Relaxed structures: Pnnm Ti2Se(010) on Fm-3m Cu(111)

2 cells of Ti2Se(010) on 14 of Cu(111), with [001] along [2-31]; the film is strained by −1.2% and −2.7% in the plane and +1.8% along its normal. The learned potential PET-MAD placed the film on the substrate, for up to three pairs of terminations. DFT then relaxed up to 6 Å on each side of the interface, with the rest of the substrate held and the rest of the film rigid, and the same atoms of each slab alone.

The interface (84 Cu, 24 Se and 48 Ti atoms), relaxed in r2SCAN+rVV10:
156
Lattice="-1.262 6.5574 0 -11.3577 -2.1858 0 0 0 40.32" pbc="T T F"
Cu -10.095 -1.462 7.254
Cu -11.357 0.724 7.254
Cu -8.833 0.724 7.254
Cu -6.309 0.724 7.254
Cu -3.785 0.724 7.254
Cu -1.261 0.724 7.254
Cu -10.095 2.909 7.254
Cu -7.571 2.909 7.254
Cu -5.047 2.909 7.254
Cu -2.523 2.909 7.254
Cu -8.833 5.095 7.254
Cu -6.309 5.095 7.254
Cu -3.785 5.095 7.254
Cu -1.261 5.095 7.254
Cu -11.358 -0.734 9.281
Cu -8.834 -0.734 9.281
Cu -6.31 -0.734 9.281
Cu -10.096 1.452 9.281
Cu -7.572 1.452 9.281
Cu -5.048 1.452 9.281
Cu -2.524 1.452 9.281
Cu -11.358 3.638 9.281
Cu -8.834 3.638 9.281
Cu -6.31 3.638 9.281
Cu -3.786 3.638 9.281
Cu -1.262 3.638 9.281
Cu -5.048 5.824 9.281
Cu -2.524 5.824 9.281
Cu -11.353 -2.184 11.314
Cu -10.091 0.002 11.314
Cu -7.567 0.002 11.314
Cu -5.043 0.002 11.314
Cu -2.519 0.002 11.314
Cu -11.353 2.188 11.314
Cu -8.829 2.188 11.314
Cu -6.305 2.188 11.314
Cu -3.781 2.188 11.314
Cu -1.257 2.188 11.314
Cu -10.091 4.374 11.314
Cu -7.567 4.374 11.314
Cu -5.043 4.374 11.314
Cu -2.519 4.374 11.314
Cu -10.085 -1.437 13.326
Cu -11.363 0.733 13.322
Cu -8.79 0.718 13.318
Cu -10.07 2.944 13.331
Cu -2.552 2.914 13.34
Cu -1.262 5.117 13.346
Cu -6.284 0.715 13.409
Cu -3.796 0.727 13.39
Cu -1.279 0.727 13.361
Cu -7.558 2.904 13.391
Cu -5.055 2.899 13.411
Cu -8.79 5.084 13.379
Cu -6.299 5.085 13.398
Cu -3.793 5.096 13.375
Cu -10.026 1.457 15.244
Cu -8.773 -0.749 15.344
Cu -1.304 3.615 15.318
Cu -11.325 3.694 15.334
Cu -11.36 -0.74 15.353
Cu -3.802 -0.7 15.448
Cu -7.56 1.463 15.438
Cu -2.532 1.484 15.414
Cu -2.507 5.803 15.413
Cu -6.275 -0.751 15.506
Cu -5.08 1.448 15.548
Cu -8.809 3.645 15.493
Cu -6.337 3.613 15.493
Cu -3.804 3.658 15.454
Cu -11.301 2.127 17.106
Cu -10.019 0.039 17.236
Cu -7.636 0.039 17.437
Cu -2.418 0.019 17.373
Cu -5.168 4.426 17.419
Cu -3.785 2.203 17.464
Cu -1.104 2.164 17.511
Cu -12.566 4.27 17.491
Cu -8.894 2.225 17.553
Cu -2.391 4.31 17.564
Cu -10.103 4.402 17.593
Cu -5.207 0.051 17.751
Cu -6.456 2.209 17.762
Cu -7.625 4.45 17.766
Ti -10.631 -0.798 19.43
Ti -11.284 2.509 19.412
Se -3.501 0.535 19.465
Se -4.122 3.852 19.469
Ti -7.332 -0.189 19.928
Ti -2.036 2.554 19.908
Ti -2.615 5.845 19.881
Ti -7.982 3.099 19.978
Ti -5.382 1.89 20.484
Ti -6.052 5.151 20.472
Se -9.498 1.116 20.604
Se -10.126 4.401 20.625
Se -0.625 1.127 21.506
Se -1.254 4.4 21.5
Ti -3.113 0.637 22.074
Ti -3.736 3.911 22.076
Se -5.656 0.143 22.339
Se -6.289 3.419 22.347
Ti -7.8 1.43 22.487
Ti -8.429 4.712 22.496
Ti -9.717 -0.626 22.583
Ti -10.347 2.643 22.577
Ti -1.451 2.662 23.374
Ti -2.082 5.939 23.37
Ti -4.74 2.025 23.942
Ti -5.373 5.304 23.939
Ti -7.126 -0.138 24.734
Ti -7.757 3.14 24.734
Ti -9.711 1.065 24.766
Ti -10.342 4.343 24.766
Se -11.228 -0.923 24.881
Se -11.859 2.355 24.881
Ti -2.419 0.769 25.266
Ti -3.05 4.048 25.266
Se -4.88 0.307 25.855
Se -5.511 3.586 25.855
Se -7.971 1.397 26.674
Ti -0.898 2.767 26.664
Se -8.601 4.676 26.674
Ti -1.529 6.046 26.664
Ti -9.492 -0.59 27.15
Ti -10.123 2.688 27.15
Ti -4.13 2.143 27.506
Ti -4.761 5.421 27.506
Ti -6.253 0.031 27.97
Se -1.981 0.857 27.973
Ti -6.884 3.31 27.97
Se -2.612 4.136 27.973
Se -10.881 0.841 28.751
Se -11.512 4.12 28.751
Ti -8.422 1.315 29.366
Ti -9.053 4.594 29.366
Se -5.84 1.813 29.712
Se -6.471 5.091 29.712
Ti -3.693 0.526 29.909
Ti -1.748 2.6 29.919
Ti -4.324 3.805 29.909
Ti -2.378 5.879 29.919
Ti -10.109 -0.71 30.637
Ti -10.74 2.568 30.637
Ti -6.781 -0.07 31.23
Ti -7.412 3.208 31.23
Ti -4.45 2.082 32.036
Ti -5.081 5.361 32.036
Ti -1.859 0.878 32.086
Ti -2.49 4.157 32.086
Ti -9.007 1.198 32.246
Ti -9.638 4.476 32.246
Se -11.577 0.708 32.287
Se -12.208 3.986 32.287
Se -6.71 1.644 33.174
Se -7.341 4.923 33.174

The strained slab of Pnnm Ti2Se(010) alone (24 Se and 48 Ti atoms), relaxed in r2SCAN+rVV10:
72
Lattice="-1.262 6.5574 0 -11.3577 -2.1858 0 0 0 28" pbc="T T F"
Se -3.489 0.564 7.031
Se -4.121 3.842 7.031
Ti -10.778 -0.838 7.17
Ti -11.409 2.437 7.17
Ti -1.997 2.552 7.682
Ti -2.629 5.829 7.683
Ti -7.134 -0.138 8.076
Ti -7.765 3.14 8.076
Se -9.432 1.119 8.201
Se -10.063 4.398 8.199
Ti -5.213 1.932 8.397
Ti -5.844 5.212 8.397
Se -0.599 1.12 9.281
Se -1.23 4.399 9.281
Ti -3.073 0.644 9.794
Ti -3.704 3.924 9.794
Se -5.611 0.156 10.203
Se -6.242 3.435 10.202
Ti -9.692 -0.632 10.311
Ti -7.781 1.437 10.257
Ti -10.323 2.647 10.311
Ti -8.413 4.715 10.257
Ti -1.434 2.659 11.146
Ti -2.064 5.938 11.146
Ti -4.687 2.037 11.737
Ti -5.318 5.315 11.737
Ti -7.103 -0.136 12.507
Ti -9.688 1.067 12.539
Ti -7.734 3.143 12.507
Ti -10.32 4.346 12.539
Se -11.205 -0.921 12.655
Se -11.836 2.358 12.655
Ti -2.397 0.772 13.039
Ti -3.028 4.051 13.039
Se -4.858 0.31 13.628
Se -5.489 3.589 13.628
Se -7.948 1.4 14.447
Ti -0.876 2.77 14.437
Se -8.579 4.678 14.447
Ti -1.507 6.048 14.437
Ti -9.47 -0.588 14.923
Ti -10.101 2.691 14.923
Ti -4.108 2.145 15.279
Ti -4.739 5.424 15.279
Ti -6.231 0.034 15.743
Se -1.958 0.86 15.745
Ti -6.862 3.312 15.743
Se -2.589 4.138 15.745
Se -10.859 0.844 16.524
Se -11.49 4.122 16.524
Ti -8.399 1.317 17.139
Ti -9.03 4.596 17.139
Se -5.817 1.815 17.485
Se -6.448 5.094 17.485
Ti -3.67 0.529 17.682
Ti -1.725 2.603 17.692
Ti -4.301 3.808 17.682
Ti -2.356 5.882 17.692
Ti -10.087 -0.708 18.41
Ti -10.718 2.571 18.41
Ti -6.759 -0.068 19.003
Ti -7.39 3.211 19.003
Ti -4.428 2.085 19.809
Ti -5.059 5.363 19.809
Ti -1.836 0.881 19.859
Ti -2.467 4.159 19.859
Ti -8.984 1.2 20.019
Ti -9.615 4.479 20.019
Se -11.555 0.71 20.06
Se -12.186 3.989 20.06
Se -6.688 1.647 20.947
Se -7.319 4.926 20.947

The interface (84 Cu, 24 Se and 48 Ti atoms), relaxed in r2SCAN+rVV10:
156
Lattice="-1.262 6.5574 0 -11.3577 -2.1858 0 0 0 40.32" pbc="T T F"
Cu -10.095 -1.462 7.322
Cu -11.357 0.724 7.322
Cu -8.833 0.724 7.322
Cu -6.309 0.724 7.322
Cu -3.785 0.724 7.322
Cu -1.261 0.724 7.322
Cu -10.095 2.909 7.322
Cu -7.571 2.909 7.322
Cu -5.047 2.909 7.322
Cu -2.523 2.909 7.322
Cu -8.833 5.095 7.322
Cu -6.309 5.095 7.322
Cu -3.785 5.095 7.322
Cu -1.261 5.095 7.322
Cu -11.358 -0.734 9.35
Cu -8.834 -0.734 9.35
Cu -6.31 -0.734 9.35
Cu -10.096 1.452 9.35
Cu -7.572 1.452 9.35
Cu -5.048 1.452 9.35
Cu -2.524 1.452 9.35
Cu -11.358 3.638 9.35
Cu -8.834 3.638 9.35
Cu -6.31 3.638 9.35
Cu -3.786 3.638 9.35
Cu -1.262 3.638 9.35
Cu -5.048 5.824 9.35
Cu -2.524 5.824 9.35
Cu -11.353 -2.184 11.383
Cu -10.091 0.002 11.383
Cu -7.567 0.002 11.383
Cu -5.043 0.002 11.383
Cu -2.519 0.002 11.383
Cu -11.353 2.188 11.383
Cu -8.829 2.188 11.383
Cu -6.305 2.188 11.383
Cu -3.781 2.188 11.383
Cu -1.257 2.188 11.383
Cu -10.091 4.374 11.383
Cu -7.567 4.374 11.383
Cu -5.043 4.374 11.383
Cu -2.519 4.374 11.383
Cu -6.321 0.734 13.43
Cu -3.772 0.747 13.397
Cu -1.243 0.735 13.422
Cu -7.576 2.903 13.43
Cu -5.046 2.934 13.405
Cu -2.501 2.929 13.403
Cu -8.848 5.094 13.435
Cu -6.321 5.112 13.419
Cu -3.767 5.11 13.396
Cu -1.246 5.094 13.424
Cu -10.091 -1.465 13.468
Cu -11.339 0.718 13.471
Cu -8.841 0.722 13.459
Cu -10.098 2.896 13.457
Cu -3.752 -0.71 15.392
Cu -5.043 1.469 15.404
Cu -2.486 1.506 15.43
Cu -6.319 3.64 15.437
Cu -3.757 3.659 15.421
Cu -2.473 5.838 15.443
Cu -8.848 -0.719 15.534
Cu -6.353 -0.733 15.46
Cu -7.585 1.445 15.513
Cu -11.373 3.61 15.521
Cu -8.827 3.621 15.468
Cu -1.223 3.637 15.493
Cu -11.342 -0.758 15.562
Cu -10.103 1.441 15.599
Cu -5.063 -0.032 17.379
Cu -2.426 0.038 17.353
Cu -3.842 2.189 17.413
Cu -10.076 4.352 17.44
Cu -5.08 4.39 17.387
Cu -2.437 4.401 17.439
Cu -6.311 2.169 17.523
Cu -7.55 4.38 17.534
Cu -8.823 2.199 17.59
Cu -1.196 2.258 17.597
Cu -10.107 -0.037 17.741
Cu -7.573 -0.006 17.652
Cu -11.326 2.224 17.799
Cu -12.563 4.38 17.801
Se -3.094 1.01 19.422
Se -3.755 4.316 19.422
Ti -5.552 0.736 19.784
Ti -6.097 3.635 19.8
Ti -10.831 4.617 19.921
Ti -10.219 1.334 20.026
Se -8.61 3.343 20.142
Ti -1.408 4.776 20.145
Se -7.967 0.053 20.191
Ti -0.727 1.403 20.169
Ti -3.823 2.576 21.254
Ti -4.506 5.852 21.267
Ti -7.684 5.218 21.747
Ti -7.123 1.936 21.767
Ti -9.525 -0.243 22.397
Ti -10.155 3.051 22.39
Ti -0.682 3.173 22.377
Ti -1.331 6.448 22.406
Se -2.201 1.184 22.703
Se -2.833 4.463 22.694
Ti -4.815 0.681 23.062
Ti -5.445 3.958 23.06
Se -7.297 0.19 23.601
Se -7.933 3.484 23.602
Se -10.37 1.306 24.363
Ti -3.293 2.677 24.441
Se -10.999 4.583 24.368
Ti -3.927 5.951 24.44
Ti -0.528 1.499 24.883
Ti -1.159 4.778 24.883
Ti -6.526 2.046 25.235
Ti -7.157 5.325 25.235
Ti -8.658 -0.065 25.717
Se -4.375 0.769 25.709
Ti -9.289 3.214 25.717
Se -5.006 4.048 25.709
Se -1.909 2.925 26.532
Se -2.54 6.203 26.532
Ti -10.805 1.218 27.117
Ti -11.436 4.497 27.117
Se -8.263 1.715 27.5
Se -8.894 4.994 27.5
Ti -6.115 0.43 27.618
Ti -6.746 3.708 27.618
Ti -4.159 2.506 27.651
Ti -4.79 5.785 27.651
Ti -1.104 1.386 28.419
Ti -1.735 4.664 28.419
Ti -9.243 -0.175 28.986
Ti -9.874 3.104 28.986
Ti -4.239 0.787 29.863
Ti -6.795 1.997 29.869
Se -2.7 2.783 29.921
Ti -4.87 4.066 29.863
Ti -7.426 5.275 29.869
Se -3.331 6.061 29.921
Ti -11.527 1.08 30.357
Ti -12.158 4.359 30.357
Se -9.066 1.56 30.848
Se -9.697 4.838 30.848
Ti -1.655 1.282 31.703
Ti -2.287 4.56 31.703
Se -5.872 0.474 31.972
Ti -4.235 2.486 32.017
Se -6.503 3.753 31.972
Ti -4.866 5.764 32.017
Ti -9.899 -0.301 32.365
Ti -10.53 2.977 32.365
Ti -7.913 1.781 32.945
Ti -8.544 5.059 32.945
Se -0.637 3.181 33.105
Se -1.268 6.459 33.105

The strained slab of Pnnm Ti2Se(010) alone (24 Se and 48 Ti atoms), relaxed in r2SCAN+rVV10:
72
Lattice="-1.262 6.5574 0 -11.3577 -2.1858 0 0 0 28" pbc="T T F"
Se -3.046 1.021 7.015
Se -3.676 4.3 7.016
Se -7.914 0.083 7.858
Ti -5.356 0.576 7.896
Se -8.545 3.362 7.858
Ti -5.987 3.855 7.896
Ti -10.199 1.343 8.082
Ti -10.83 4.622 8.082
Ti -0.795 1.453 8.172
Ti -1.426 4.732 8.172
Ti -3.78 2.58 8.955
Ti -4.411 5.859 8.955
Ti -7.105 1.939 9.554
Ti -7.736 5.218 9.554
Ti -9.504 -0.224 10.253
Ti -10.135 3.055 10.253
Ti -0.708 3.17 10.299
Ti -1.339 6.449 10.299
Se -2.224 1.18 10.511
Se -2.855 4.458 10.511
Ti -4.805 0.683 10.854
Ti -5.436 3.962 10.854
Se -7.276 0.206 11.433
Se -7.907 3.484 11.433
Se -10.355 1.311 12.236
Se -10.986 4.59 12.236
Ti -3.287 2.677 12.264
Ti -3.918 5.955 12.264
Ti -0.516 1.504 12.723
Ti -1.147 4.783 12.723
Ti -6.514 2.052 13.075
Ti -7.145 5.33 13.075
Se -4.363 0.774 13.55
Se -4.994 4.053 13.55
Ti -8.647 -0.06 13.558
Ti -9.278 3.219 13.558
Se -1.897 2.93 14.373
Se -2.528 6.208 14.373
Ti -10.793 1.223 14.958
Ti -11.424 4.502 14.958
Se -8.251 1.72 15.341
Se -8.882 4.999 15.341
Ti -6.104 0.435 15.459
Ti -4.147 2.511 15.492
Ti -6.735 3.713 15.459
Ti -4.778 5.79 15.492
Ti -1.093 1.391 16.26
Ti -1.724 4.67 16.26
Ti -9.231 -0.17 16.827
Ti -9.862 3.109 16.827
Ti -4.228 0.792 17.703
Ti -6.784 2.002 17.71
Ti -4.859 4.071 17.703
Ti -7.415 5.28 17.71
Se -2.688 2.788 17.762
Se -3.319 6.066 17.762
Ti -11.516 1.085 18.198
Ti -12.146 4.364 18.198
Se -9.054 1.565 18.689
Se -9.685 4.843 18.689
Ti -1.644 1.287 19.544
Ti -2.275 4.566 19.544
Se -5.86 0.479 19.813
Se -6.491 3.758 19.813
Ti -4.224 2.491 19.858
Ti -4.855 5.769 19.858
Ti -9.887 -0.296 20.205
Ti -10.518 2.983 20.205
Ti -7.902 1.786 20.785
Ti -8.532 5.064 20.785
Se -0.625 3.186 20.946
Se -1.256 6.464 20.946

The interface (84 Cu, 24 Se and 48 Ti atoms), relaxed in r2SCAN+rVV10:
156
Lattice="-1.262 6.5574 0 -11.3577 -2.1858 0 0 0 40.32" pbc="T T F"
Cu -10.095 -1.462 6.616
Cu -11.357 0.724 6.616
Cu -8.833 0.724 6.616
Cu -6.309 0.724 6.616
Cu -3.785 0.724 6.616
Cu -1.261 0.724 6.616
Cu -10.095 2.909 6.616
Cu -7.571 2.909 6.616
Cu -5.047 2.909 6.616
Cu -2.523 2.909 6.616
Cu -8.833 5.095 6.616
Cu -6.309 5.095 6.616
Cu -3.785 5.095 6.616
Cu -1.261 5.095 6.616
Cu -11.358 -0.734 8.643
Cu -8.834 -0.734 8.643
Cu -6.31 -0.734 8.643
Cu -10.096 1.452 8.643
Cu -7.572 1.452 8.643
Cu -5.048 1.452 8.643
Cu -2.524 1.452 8.643
Cu -11.358 3.638 8.643
Cu -8.834 3.638 8.643
Cu -6.31 3.638 8.643
Cu -3.786 3.638 8.643
Cu -1.262 3.638 8.643
Cu -5.048 5.824 8.643
Cu -2.524 5.824 8.643
Cu -11.353 -2.184 10.676
Cu -10.091 0.002 10.676
Cu -7.567 0.002 10.676
Cu -5.043 0.002 10.676
Cu -2.519 0.002 10.676
Cu -11.353 2.188 10.676
Cu -8.829 2.188 10.676
Cu -6.305 2.188 10.676
Cu -3.781 2.188 10.676
Cu -1.257 2.188 10.676
Cu -10.091 4.374 10.676
Cu -7.567 4.374 10.676
Cu -5.043 4.374 10.676
Cu -2.519 4.374 10.676
Cu -10.088 -1.459 12.724
Cu -7.56 -1.453 12.73
Cu -6.313 0.721 12.69
Cu -3.745 0.716 12.699
Cu -1.25 0.728 12.748
Cu -10.09 2.901 12.714
Cu -7.554 2.908 12.687
Cu -5.02 2.93 12.676
Cu -6.299 5.125 12.695
Cu -1.265 5.093 12.711
Cu -11.344 0.724 12.75
Cu -8.834 0.723 12.753
Cu -2.531 2.907 12.754
Cu -3.777 5.087 12.753
Cu -5.016 1.453 14.612
Cu -11.38 3.598 14.719
Cu -8.764 3.62 14.695
Cu -6.294 3.707 14.658
Cu -8.787 -0.754 14.803
Cu -11.329 -0.748 14.797
Cu -6.282 -0.708 14.789
Cu -7.537 1.463 14.76
Cu -2.541 1.452 14.827
Cu -1.266 3.611 14.759
Cu -5.027 5.818 14.787
Cu -2.512 5.814 14.787
Cu -10.032 1.474 14.852
Cu -3.83 3.603 14.885
Cu -6.004 2.367 16.546
Cu -10.102 4.081 16.622
Cu -4.806 0.274 16.731
Cu -10.043 -0.077 16.824
Cu -1.233 2.141 16.824
Cu -2.464 4.36 16.785
Cu -2.452 -0.006 16.856
Cu -11.372 2.055 16.853
Cu -12.582 4.326 16.921
Cu -5.059 4.519 17.001
Cu -3.651 2.377 17.638
Se -7.744 4.026 17.887
Se -6.988 0.718 17.988
Ti -9.178 1.987 18.433
Ti -8.472 -1.151 18.671
Cu -1.911 0.991 18.949
Cu -1.554 3.452 18.9
Cu -3.513 5.021 18.884
Ti -5.166 -0.731 19.127
Ti -5.901 2.757 19.151
Se -10.149 0.184 19.948
Se -10.749 3.416 19.919
Ti -7.591 0.654 20.592
Ti -8.204 3.906 20.554
Ti -3.396 3.092 20.718
Ti -2.807 -0.138 21.011
Se -5.023 1.121 20.963
Ti -1.615 5.202 21.044
Se -5.625 4.388 21.053
Ti -0.944 1.962 21.152
Ti -9.234 -1.367 21.838
Ti -9.857 1.913 21.85
Ti -5.992 -0.76 22.498
Ti -6.633 2.512 22.495
Ti -0.975 0.207 23.244
Ti -3.536 1.44 23.207
Ti -4.152 4.678 23.223
Ti -1.603 3.507 23.255
Se -10.813 0.026 23.413
Se -11.438 3.303 23.395
Ti -8.255 0.509 23.782
Ti -8.885 3.795 23.781
Se -5.785 0.979 24.356
Se -6.417 4.257 24.356
Ti -9.768 -1.481 25.168
Se -2.695 -0.109 25.178
Ti -10.399 1.798 25.168
Se -3.326 3.17 25.178
Ti -1.175 1.874 25.657
Ti -1.806 5.152 25.657
Ti -6.535 -0.857 26.009
Ti -7.166 2.422 26.009
Se -8.689 0.438 26.483
Ti -4.402 1.253 26.491
Se -9.32 3.716 26.483
Ti -5.033 4.532 26.491
Se -11.148 -1.755 27.306
Se -11.779 1.524 27.306
Ti -2.256 -0.035 27.877
Ti -2.887 3.244 27.877
Se -4.784 -0.519 28.266
Se -5.415 2.759 28.266
Ti -8.889 -1.309 28.393
Ti -6.942 0.765 28.386
Ti -9.52 1.97 28.393
Ti -7.574 4.044 28.386
Ti -0.608 1.978 29.165
Ti -1.239 5.256 29.165
Ti -3.87 1.355 29.845
Ti -4.5 4.634 29.845
Ti -6.236 -0.799 30.483
Ti -6.867 2.48 30.483
Se -10.314 -1.588 30.648
Ti -8.738 0.417 30.596
Se -10.945 1.691 30.648
Ti -9.369 3.696 30.596
Ti -1.554 0.097 31.056
Ti -2.185 3.375 31.056
Se -4.143 -0.401 31.845
Se -4.774 2.878 31.845
Ti -11.428 -0.103 32.341
Ti -12.059 3.175 32.341
Ti -2.884 1.543 32.866
Ti -3.515 4.821 32.866
Se -0.938 0.216 33.818
Se -1.569 3.494 33.818

The strained slab of Pnnm Ti2Se(010) alone (24 Se and 48 Ti atoms), relaxed in r2SCAN+rVV10:
72
Lattice="-1.262 6.5574 0 -11.3577 -2.1858 0 0 0 30.24" pbc="T T F"
Se -6.947 0.759 7.103
Se -7.578 4.038 7.103
Ti -8.291 -1.2 8.021
Ti -8.922 2.079 8.021
Ti -5.433 -0.65 8.556
Ti -6.064 2.629 8.556
Se -10.174 0.138 9.093
Se -10.805 3.417 9.093
Ti -7.584 0.635 9.862
Ti -8.215 3.914 9.862
Ti -2.787 -0.139 10.276
Se -5.005 1.133 10.293
Ti -3.418 3.14 10.276
Se -5.636 4.412 10.293
Ti -0.918 1.92 10.456
Ti -1.549 5.199 10.456
Ti -9.243 -1.383 11.086
Ti -9.874 1.896 11.086
Ti -5.991 -0.76 11.8
Ti -6.622 2.519 11.8
Ti -0.958 0.213 12.541
Ti -3.542 1.419 12.505
Ti -1.589 3.492 12.541
Ti -4.173 4.697 12.505
Se -10.785 0.021 12.678
Se -11.416 3.3 12.678
Ti -8.248 0.509 13.063
Ti -8.879 3.788 13.063
Se -5.787 0.976 13.646
Se -6.418 4.254 13.646
Ti -9.77 -1.484 14.458
Se -2.697 -0.112 14.467
Ti -10.401 1.795 14.458
Se -3.328 3.167 14.467
Ti -1.177 1.871 14.946
Ti -1.808 5.149 14.946
Ti -6.537 -0.859 15.298
Ti -7.168 2.419 15.298
Se -8.691 0.435 15.773
Ti -4.404 1.25 15.781
Se -9.322 3.713 15.773
Ti -5.035 4.529 15.781
Se -11.15 -1.758 16.595
Se -11.781 1.521 16.595
Ti -2.257 -0.038 17.166
Ti -2.888 3.241 17.166
Se -4.786 -0.522 17.556
Se -5.417 2.756 17.556
Ti -8.891 -1.312 17.682
Ti -6.944 0.762 17.676
Ti -9.522 1.967 17.682
Ti -7.575 4.041 17.676
Ti -0.61 1.975 18.455
Ti -1.241 5.253 18.455
Ti -3.871 1.352 19.135
Ti -4.502 4.631 19.135
Ti -6.237 -0.802 19.772
Ti -6.869 2.477 19.772
Se -10.316 -1.591 19.937
Ti -8.74 0.414 19.885
Se -10.947 1.688 19.937
Ti -9.371 3.693 19.885
Ti -1.556 0.094 20.345
Ti -2.187 3.372 20.345
Se -4.145 -0.404 21.134
Se -4.776 2.875 21.134
Ti -11.429 -0.106 21.631
Ti -12.06 3.172 21.631
Ti -2.886 1.54 22.156
Ti -3.517 4.818 22.156
Se -0.94 0.213 23.108
Se -1.571 3.491 23.108
